Relaxed surfaces of SrNi4O8 (R-3m)

Miller indices refer to the conventional cell with roughly a = 5.7 Å, c = 17.9 Å. A slab's termination, or an adsorbate's site, needn't be the most stable one. Unless it was free, the lattice is the bulk crystal's, which may come from another functional.

A (0001) slab with CO added as an adsorbate (CNi32O65Sr8, net moment 6 μB), relaxed in r2SCAN+U with the first 34 atoms held:
106
Lattice="5.6672 9.8158 0 -5.6672 9.8158 0 0 0 27.347" pbc="T T F"
Sr -2.829 5.124 6.781
Sr 2.838 5.124 6.781
O 0.006 3.514 8.367
O -2.827 13.283 8.364
O 0.006 13.33 8.367
O 2.839 13.283 8.364
O -1.483 5.796 8.477
O 1.491 5.796 8.477
O -1.483 15.612 8.477
O 1.491 15.612 8.477
O -2.829 8.225 8.571
O 2.838 8.225 8.571
O 0.004 8.357 8.557
O -4.235 10.611 8.555
O -1.424 10.61 8.555
O 1.43 10.61 8.556
O 4.241 10.61 8.556
O 0.003 18.174 8.557
Ni 0.005 1.675 9.404
Ni -1.406 4.167 9.403
Ni 1.417 4.167 9.402
Ni 0.005 11.49 9.404
Ni -1.405 13.983 9.403
Ni 1.416 13.983 9.403
Ni -2.83 6.627 9.524
Ni 0.004 6.637 9.54
Ni 2.838 6.627 9.524
Ni -4.251 9.047 9.535
Ni -1.409 9.047 9.536
Ni 1.416 9.047 9.535
Ni 4.258 9.047 9.537
Ni -2.827 11.483 9.453
Ni 2.837 11.483 9.454
Ni 0.004 16.453 9.539
O -1.396 2.569 10.332
O 1.41 2.569 10.331
O -1.395 12.385 10.332
O 1.408 12.386 10.332
O 0.005 4.817 10.426
O -2.829 4.931 10.408
O 2.838 4.931 10.408
O 0.005 14.633 10.427
O -4.145 7.447 10.524
O -1.515 7.446 10.526
O 1.523 7.446 10.524
O 4.153 7.447 10.526
O -2.83 9.782 10.542
O 0.004 9.75 10.525
O 2.836 9.782 10.543
O 0.004 19.567 10.525
Sr 0.013 3.206 12.397
Sr 0.011 13.022 12.396
Sr -2.837 8.24 12.489
Sr 2.836 8.239 12.49
O -0.023 1.673 14.383
O -1.313 3.972 14.383
O 1.339 3.956 14.386
O 0.12 6.416 14.395
O -2.842 6.646 14.443
O 2.834 6.644 14.444
O -0.024 11.489 14.382
O -1.314 13.786 14.387
O 1.336 13.772 14.386
O 0.112 16.231 14.403
O -4.258 8.924 14.497
O 1.413 8.924 14.491
O -1.484 8.987 14.51
O 4.186 8.993 14.511
O -2.857 11.377 14.464
O 2.811 11.379 14.462
Ni 0.021 4.826 15.367
Ni -1.427 7.311 15.428
Ni 1.413 7.309 15.428
Ni -0.042 9.782 15.419
Ni 5.624 9.784 15.427
Ni -4.272 12.202 15.397
Ni -1.436 12.203 15.399
Ni 1.395 12.201 15.395
Ni 4.232 12.206 15.397
Ni -2.823 14.64 15.361
Ni 0.02 14.638 15.37
Ni 2.845 14.64 15.357
Ni -1.427 17.127 15.433
Ni 1.41 17.126 15.432
Ni -2.883 9.777 15.479
Ni 2.786 9.778 15.476
O -0.014 3.209 16.342
O -0.013 13.022 16.343
O -1.316 5.65 16.398
O 1.364 5.699 16.396
O -0.015 8.007 16.435
O -4.305 10.602 16.36
O -1.468 10.614 16.374
O 1.361 10.599 16.356
O 4.198 10.619 16.373
O -2.853 12.904 16.364
O 2.813 12.905 16.361
O -1.314 15.456 16.41
O 1.364 15.512 16.4
O -0.019 17.824 16.445
O -2.971 8.198 16.48
O 2.7 8.199 16.477
Sr -0.005 6.427 18.09
Sr -0.003 16.239 18.074
C -0.007 9.218 19.122
O 0.011 10.336 19.212

A (0001) slab with C added as an adsorbate (CNi16O32Sr4, net moment 4.9 μB), relaxed in RPBE with the first 35 atoms held:
53
Lattice="5.8014 0 0 0 10.0608 0 0 0 27.4453" pbc="T T F"
Sr 2.901 5.17 6.785
O 0 3.38 8.426
O 2.901 3.484 8.354
O 1.468 0.808 8.546
O 4.333 0.808 8.546
O 1.491 5.898 8.453
O 4.311 5.898 8.453
O 2.901 8.405 8.55
O 0 8.446 8.58
Ni 0 1.68 9.42
Ni 1.45 4.214 9.415
Ni 4.351 4.214 9.415
Ni 2.901 1.672 9.471
Ni 2.901 6.749 9.509
Ni 0 6.766 9.531
Ni 1.456 9.242 9.518
Ni 4.346 9.242 9.518
O 1.439 2.567 10.38
O 4.362 2.567 10.38
O 0 4.983 10.415
O 2.901 5.04 10.412
O 0 0.031 10.456
O 1.519 7.593 10.522
O 4.283 7.593 10.522
O 2.901 9.971 10.544
Sr 0 3.345 12.416
Sr 2.901 8.37 12.529
O 0 1.743 14.401
O 1.382 4.121 14.424
O 4.419 4.121 14.424
O 2.901 1.623 14.489
O 0 6.674 14.533
O 2.901 6.732 14.53
O 1.461 9.147 14.566
O 4.34 9.147 14.566
Ni 0 0.061 15.22
Ni 1.457 2.42 15.446
Ni 4.344 2.42 15.446
Ni 0 4.929 15.443
Ni 2.901 4.886 15.424
Ni 2.901 10.036 15.443
Ni 1.451 7.503 15.524
Ni 4.35 7.503 15.524
O 2.901 3.113 16.449
O 0 3.242 16.422
O 1.401 5.802 16.492
O 4.401 5.802 16.492
O 0 8.317 16.549
O 2.901 8.317 16.521
Sr 0 6.599 18.123
C 0 1.125 19.673
O 1.175 1.118 19.691
O 4.626 1.118 19.691

A (0001) slab with C added as an adsorbate (CNi16O32Sr4, net moment 4.9 μB), relaxed in RPBE with the first 35 atoms held:
53
Lattice="5.8014 0 0 0 10.0608 0 0 0 27.4453" pbc="T T F"
Sr 2.901 5.17 6.785
O 0 3.38 8.426
O 2.901 3.484 8.354
O 1.468 0.808 8.546
O 4.333 0.808 8.546
O 1.491 5.898 8.453
O 4.311 5.898 8.453
O 2.901 8.405 8.55
O 0 8.446 8.58
Ni 0 1.68 9.42
Ni 1.45 4.214 9.415
Ni 4.351 4.214 9.415
Ni 2.901 1.672 9.471
Ni 2.901 6.749 9.509
Ni 0 6.766 9.531
Ni 1.456 9.242 9.518
Ni 4.346 9.242 9.518
O 1.439 2.567 10.38
O 4.362 2.567 10.38
O 0 4.983 10.415
O 2.901 5.04 10.412
O 0 0.031 10.456
O 1.519 7.593 10.522
O 4.283 7.593 10.522
O 2.901 9.971 10.544
Sr 0 3.345 12.416
Sr 2.901 8.37 12.529
O 0 1.743 14.401
O 1.382 4.121 14.424
O 4.419 4.121 14.424
O 2.901 1.623 14.489
O 0 6.674 14.533
O 2.901 6.732 14.53
O 1.461 9.147 14.566
O 4.34 9.147 14.566
Ni 0 0.06 15.219
Ni 1.457 2.419 15.448
Ni 4.345 2.419 15.448
Ni 0 4.928 15.443
Ni 2.901 4.886 15.425
Ni 2.901 10.039 15.439
Ni 1.451 7.501 15.524
Ni 4.351 7.501 15.524
O 0 3.244 16.42
O 2.901 3.107 16.456
O 1.405 5.797 16.487
O 4.397 5.797 16.487
O 0 8.306 16.539
O 2.901 8.317 16.538
Sr 0 6.596 18.132
C 2.901 8.505 19.649
O 1.727 8.488 19.702
O 4.074 8.488 19.702

A (0001) slab with C added as an adsorbate (CNi16O32Sr4, net moment 3.6 μB), relaxed in RPBE with the first 35 atoms held:
53
Lattice="5.8014 0 0 0 10.0608 0 0 0 27.4453" pbc="T T F"
Sr 2.901 5.17 6.785
O 0 3.38 8.426
O 2.901 3.484 8.354
O 1.468 0.808 8.546
O 4.333 0.808 8.546
O 1.491 5.898 8.453
O 4.311 5.898 8.453
O 2.901 8.405 8.55
O 0 8.446 8.58
Ni 0 1.68 9.42
Ni 1.45 4.214 9.415
Ni 4.351 4.214 9.415
Ni 2.901 1.672 9.471
Ni 2.901 6.749 9.509
Ni 0 6.766 9.531
Ni 1.456 9.242 9.518
Ni 4.346 9.242 9.518
O 1.439 2.567 10.38
O 4.362 2.567 10.38
O 0 4.983 10.415
O 2.901 5.04 10.412
O 0 0.031 10.456
O 1.519 7.593 10.522
O 4.283 7.593 10.522
O 2.901 9.971 10.544
Sr 0 3.345 12.416
Sr 2.901 8.37 12.529
O 0 1.743 14.401
O 1.382 4.121 14.424
O 4.419 4.121 14.424
O 2.901 1.623 14.489
O 0 6.674 14.533
O 2.901 6.732 14.53
O 1.461 9.147 14.566
O 4.34 9.147 14.566
Ni 1.448 2.468 15.425
Ni 4.353 2.468 15.426
Ni 2.9 4.962 15.412
Ni 5.801 4.992 15.431
Ni 1.452 7.516 15.516
Ni 4.35 7.517 15.517
Ni 0 10.04 15.483
Ni 2.901 10.018 15.489
O 2.9 3.298 16.346
O 1.446 0.827 16.398
O 4.355 0.827 16.398
O 0 3.316 16.382
O 1.42 5.834 16.483
O 4.379 5.839 16.489
O 0.001 8.225 16.606
Sr 5.792 6.501 18.211
C 3.378 6.384 20.062
O 2.243 6.38 20.29
